Relaxed structures from a DFT study of SiI3CH3 adsorbed on Cu(111)

They can include metastable forms and reference structures, such as a clean host or a free molecule. Learned potentials proposed many of the starting structures, and made any amorphous part.

A slab (CCu64H3I3Si), relaxed in rev-vdW-DF2 with the first 32 atoms held:
72
Lattice="10.2041 0 0 -5.102 8.837 0 0 0 25" pbc="T T F"
Cu 1.276 0.736 6
Cu 3.826 0.736 6
Cu 6.378 0.736 6
Cu 8.929 0.736 6
Cu 0 2.946 6
Cu 2.551 2.946 6
Cu 5.102 2.946 6
Cu 7.653 2.946 6
Cu -1.276 5.155 6
Cu 1.275 5.155 6
Cu 3.826 5.155 6
Cu 6.378 5.155 6
Cu -2.551 7.364 6
Cu 0 7.364 6
Cu 2.551 7.364 6
Cu 5.102 7.364 6
Cu 0 0 8.083
Cu 2.551 0 8.083
Cu 5.102 0 8.083
Cu 7.653 0 8.083
Cu -1.276 2.209 8.083
Cu 1.275 2.209 8.083
Cu 3.826 2.209 8.083
Cu 6.378 2.209 8.083
Cu -2.551 4.418 8.083
Cu 0 4.418 8.083
Cu 2.551 4.418 8.083
Cu 5.102 4.418 8.083
Cu -3.827 6.628 8.083
Cu -1.276 6.628 8.083
Cu 1.276 6.628 8.083
Cu 3.826 6.628 8.083
Cu -0.04 1.492 10.139
Cu 2.512 1.493 10.143
Cu 5.069 1.492 10.144
Cu 7.62 1.492 10.14
Cu -1.312 3.706 10.149
Cu 1.236 3.701 10.142
Cu 3.79 3.703 10.145
Cu 6.345 3.702 10.144
Cu 2.515 5.916 10.142
Cu 5.065 5.915 10.143
Cu 1.236 8.12 10.149
Cu 3.79 8.125 10.139
Cu -2.583 5.915 10.171
Cu -0.041 5.915 10.168
Cu -3.858 8.119 10.151
Cu -1.312 8.117 10.171
Cu 1.223 0.78 12.196
Cu 3.78 0.787 12.185
Cu 6.338 0.779 12.197
Cu 8.883 0.763 12.215
Cu -0.036 2.955 12.2
Cu 2.509 2.975 12.211
Cu 5.052 2.974 12.213
Cu 7.597 2.958 12.197
Cu -1.319 5.168 12.234
Cu 1.25 5.17 12.182
Cu 3.78 5.177 12.211
Cu 6.31 5.17 12.185
Cu -2.609 7.397 12.242
Cu -0.033 7.395 12.234
Cu 2.525 7.39 12.2
Cu 5.038 7.388 12.196
I -1.28 4.296 14.986
I -3.291 7.793 15.015
I 0.743 7.801 14.984
Si -1.269 6.626 15.946
C -1.263 6.623 17.821
H -2.159 6.105 18.194
H -0.366 6.105 18.188
H -1.262 7.658 18.193

A slab (CCu64H3I3Si), relaxed in rev-vdW-DF2 with the first 32 atoms held:
72
Lattice="10.2041 0 0 -5.102 8.837 0 0 0 25" pbc="T T F"
Cu 1.276 0.736 6
Cu 3.826 0.736 6
Cu 6.378 0.736 6
Cu 8.929 0.736 6
Cu 0 2.946 6
Cu 2.551 2.946 6
Cu 5.102 2.946 6
Cu 7.653 2.946 6
Cu -1.276 5.155 6
Cu 1.275 5.155 6
Cu 3.826 5.155 6
Cu 6.378 5.155 6
Cu -2.551 7.364 6
Cu 0 7.364 6
Cu 2.551 7.364 6
Cu 5.102 7.364 6
Cu 0 0 8.083
Cu 2.551 0 8.083
Cu 5.102 0 8.083
Cu 7.653 0 8.083
Cu -1.276 2.209 8.083
Cu 1.275 2.209 8.083
Cu 3.826 2.209 8.083
Cu 6.378 2.209 8.083
Cu -2.551 4.418 8.083
Cu 0 4.418 8.083
Cu 2.551 4.418 8.083
Cu 5.102 4.418 8.083
Cu -3.827 6.628 8.083
Cu -1.276 6.628 8.083
Cu 1.276 6.628 8.083
Cu 3.826 6.628 8.083
Cu -0.037 1.494 10.127
Cu 2.516 1.492 10.15
Cu 1.238 3.703 10.148
Cu 3.791 3.703 10.147
Cu 6.34 3.704 10.148
Cu -0.035 5.899 10.138
Cu 5.066 5.911 10.147
Cu -3.861 8.121 10.15
Cu -1.321 8.127 10.138
Cu 1.251 8.127 10.138
Cu 3.789 8.123 10.149
Cu 5.066 1.489 10.166
Cu 7.615 1.491 10.152
Cu -1.31 3.706 10.152
Cu -2.583 5.914 10.166
Cu 2.51 5.915 10.163
Cu -0.044 7.39 12.124
Cu 1.214 0.772 12.196
Cu 3.778 0.774 12.22
Cu 6.335 0.774 12.223
Cu 8.897 0.77 12.196
Cu -0.045 2.955 12.196
Cu 2.508 2.973 12.208
Cu 5.055 2.98 12.217
Cu 7.606 2.973 12.206
Cu -1.33 5.173 12.223
Cu 1.24 5.175 12.219
Cu 3.788 5.177 12.215
Cu 6.324 5.178 12.217
Cu -2.608 7.388 12.22
Cu 2.516 7.385 12.219
Cu 5.056 7.388 12.208
I -0.062 5.038 14.942
I 1.981 8.575 14.944
I -2.087 8.567 14.971
Si -0.049 7.389 15.884
C -0.043 7.384 17.761
H -0.938 6.865 18.133
H 0.855 6.865 18.126
H -0.041 8.418 18.135

A slab (CCu64H3I3Si), relaxed in rev-vdW-DF2 with the first 32 atoms held:
72
Lattice="10.2041 0 0 -5.102 8.837 0 0 0 25" pbc="T T F"
Cu 1.276 0.736 6
Cu 3.826 0.736 6
Cu 6.378 0.736 6
Cu 8.929 0.736 6
Cu 0 2.946 6
Cu 2.551 2.946 6
Cu 5.102 2.946 6
Cu 7.653 2.946 6
Cu -1.276 5.155 6
Cu 1.275 5.155 6
Cu 3.826 5.155 6
Cu 6.378 5.155 6
Cu -2.551 7.364 6
Cu 0 7.364 6
Cu 2.551 7.364 6
Cu 5.102 7.364 6
Cu 0 0 8.083
Cu 2.551 0 8.083
Cu 5.102 0 8.083
Cu 7.653 0 8.083
Cu -1.276 2.209 8.083
Cu 1.275 2.209 8.083
Cu 3.826 2.209 8.083
Cu 6.378 2.209 8.083
Cu -2.551 4.418 8.083
Cu 0 4.418 8.083
Cu 2.551 4.418 8.083
Cu 5.102 4.418 8.083
Cu -3.827 6.628 8.083
Cu -1.276 6.628 8.083
Cu 1.276 6.628 8.083
Cu 3.826 6.628 8.083
Cu 2.505 1.494 10.143
Cu 5.072 1.502 10.143
Cu 7.623 1.496 10.14
Cu -1.312 3.702 10.139
Cu 1.235 3.707 10.14
Cu -2.588 5.907 10.141
Cu 2.515 5.911 10.145
Cu 5.066 5.912 10.146
Cu -1.307 8.112 10.143
Cu 3.79 8.122 10.144
Cu -0.03 1.493 10.16
Cu 3.798 3.702 10.155
Cu 6.335 3.698 10.162
Cu -0.039 5.918 10.159
Cu -3.867 8.128 10.153
Cu 1.234 8.116 10.153
Cu 3.782 0.763 12.144
Cu 1.238 0.763 12.248
Cu 6.351 0.762 12.18
Cu 8.884 0.76 12.209
Cu -0.05 2.982 12.206
Cu 2.494 2.987 12.181
Cu 7.619 2.971 12.206
Cu -1.326 5.172 12.205
Cu 1.231 5.182 12.209
Cu 3.779 5.191 12.209
Cu 6.33 5.18 12.208
Cu -2.606 7.372 12.182
Cu -0.05 7.395 12.249
Cu 2.515 7.388 12.207
Cu 5.049 7.386 12.206
Cu 5.054 2.966 12.253
I 1.435 0.755 15.144
I 4.952 2.814 15.131
I -0.134 7.575 15.14
Si 3.788 0.773 15.989
C 3.791 0.774 17.861
H 4.827 0.79 18.228
H 3.261 1.663 18.231
H -1.814 8.707 18.232

A slab (CCu64H3I3Si), relaxed in rev-vdW-DF2 with the first 32 atoms held:
72
Lattice="10.2041 0 0 -5.102 8.837 0 0 0 25" pbc="T T F"
Cu 1.276 0.736 6
Cu 3.826 0.736 6
Cu 6.378 0.736 6
Cu 8.929 0.736 6
Cu 0 2.946 6
Cu 2.551 2.946 6
Cu 5.102 2.946 6
Cu 7.653 2.946 6
Cu -1.276 5.155 6
Cu 1.275 5.155 6
Cu 3.826 5.155 6
Cu 6.378 5.155 6
Cu -2.551 7.364 6
Cu 0 7.364 6
Cu 2.551 7.364 6
Cu 5.102 7.364 6
Cu 0 0 8.083
Cu 2.551 0 8.083
Cu 5.102 0 8.083
Cu 7.653 0 8.083
Cu -1.276 2.209 8.083
Cu 1.275 2.209 8.083
Cu 3.826 2.209 8.083
Cu 6.378 2.209 8.083
Cu -2.551 4.418 8.083
Cu 0 4.418 8.083
Cu 2.551 4.418 8.083
Cu 5.102 4.418 8.083
Cu -3.827 6.628 8.083
Cu -1.276 6.628 8.083
Cu 1.276 6.628 8.083
Cu 3.826 6.628 8.083
Cu 5.065 1.494 10.127
Cu 7.617 1.492 10.149
Cu -1.311 3.703 10.147
Cu 1.238 3.704 10.148
Cu 6.339 3.703 10.148
Cu -0.036 5.911 10.147
Cu 5.066 5.899 10.138
Cu -3.851 8.127 10.138
Cu -1.313 8.123 10.149
Cu 3.781 8.126 10.138
Cu -0.036 1.49 10.165
Cu 2.512 1.49 10.152
Cu 3.791 3.707 10.152
Cu -2.592 5.915 10.162
Cu 2.519 5.914 10.167
Cu 1.241 8.12 10.15
Cu 5.058 7.39 12.124
Cu 1.232 0.774 12.224
Cu 3.793 0.769 12.198
Cu 6.315 0.772 12.195
Cu 8.879 0.775 12.217
Cu -0.047 2.98 12.217
Cu 2.503 2.972 12.206
Cu 5.056 2.954 12.196
Cu 7.61 2.973 12.207
Cu -1.315 5.177 12.215
Cu 1.221 5.178 12.216
Cu 3.773 5.173 12.225
Cu 6.343 5.174 12.216
Cu -2.586 7.384 12.219
Cu -0.047 7.387 12.208
Cu 2.494 7.388 12.223
I 5.001 5.014 14.937
I 2.971 8.539 14.965
I -3.164 8.555 14.955
Si 5.01 7.364 15.884
C 5.008 7.354 17.761
H 4.111 6.835 18.128
H 5.904 6.833 18.128
H 5.01 8.387 18.138

A slab (CCu64H3I3Si), relaxed in rev-vdW-DF2 with the first 32 atoms held:
72
Lattice="10.2041 0 0 -5.102 8.837 0 0 0 25" pbc="T T F"
Cu 1.276 0.736 6
Cu 3.826 0.736 6
Cu 6.378 0.736 6
Cu 8.929 0.736 6
Cu 0 2.946 6
Cu 2.551 2.946 6
Cu 5.102 2.946 6
Cu 7.653 2.946 6
Cu -1.276 5.155 6
Cu 1.275 5.155 6
Cu 3.826 5.155 6
Cu 6.378 5.155 6
Cu -2.551 7.364 6
Cu 0 7.364 6
Cu 2.551 7.364 6
Cu 5.102 7.364 6
Cu 0 0 8.083
Cu 2.551 0 8.083
Cu 5.102 0 8.083
Cu 7.653 0 8.083
Cu -1.276 2.209 8.083
Cu 1.275 2.209 8.083
Cu 3.826 2.209 8.083
Cu 6.378 2.209 8.083
Cu -2.551 4.418 8.083
Cu 0 4.418 8.083
Cu 2.551 4.418 8.083
Cu 5.102 4.418 8.083
Cu -3.827 6.628 8.083
Cu -1.276 6.628 8.083
Cu 1.276 6.628 8.083
Cu 3.826 6.628 8.083
Cu 2.515 1.481 10.138
Cu 7.617 1.492 10.147
Cu -1.31 3.702 10.15
Cu 1.23 3.708 10.138
Cu 3.802 3.709 10.138
Cu 6.34 3.704 10.149
Cu -2.588 5.912 10.127
Cu -0.035 5.911 10.15
Cu -1.314 8.121 10.148
Cu 1.24 8.122 10.147
Cu 3.789 8.122 10.148
Cu -0.032 1.496 10.166
Cu 5.061 1.497 10.163
Cu 2.515 5.908 10.166
Cu 5.064 5.909 10.152
Cu -3.861 8.125 10.152
Cu 2.507 2.971 12.124
Cu 1.221 0.754 12.224
Cu 3.791 0.756 12.218
Cu 6.339 0.759 12.215
Cu 8.875 0.759 12.217
Cu -0.057 2.969 12.221
Cu 5.067 2.966 12.219
Cu 7.607 2.969 12.208
Cu -1.338 5.191 12.195
Cu 1.226 5.193 12.22
Cu 3.783 5.193 12.223
Cu 6.346 5.189 12.197
Cu -2.596 7.374 12.196
Cu -0.043 7.392 12.208
Cu 2.504 7.399 12.217
Cu 5.054 7.391 12.206
I 2.479 0.619 14.942
I 4.523 4.157 14.943
I 0.454 4.148 14.968
Si 2.493 2.97 15.883
C 2.499 2.967 17.76
H 1.604 2.448 18.133
H 3.397 2.448 18.125
H 2.501 4.001 18.133
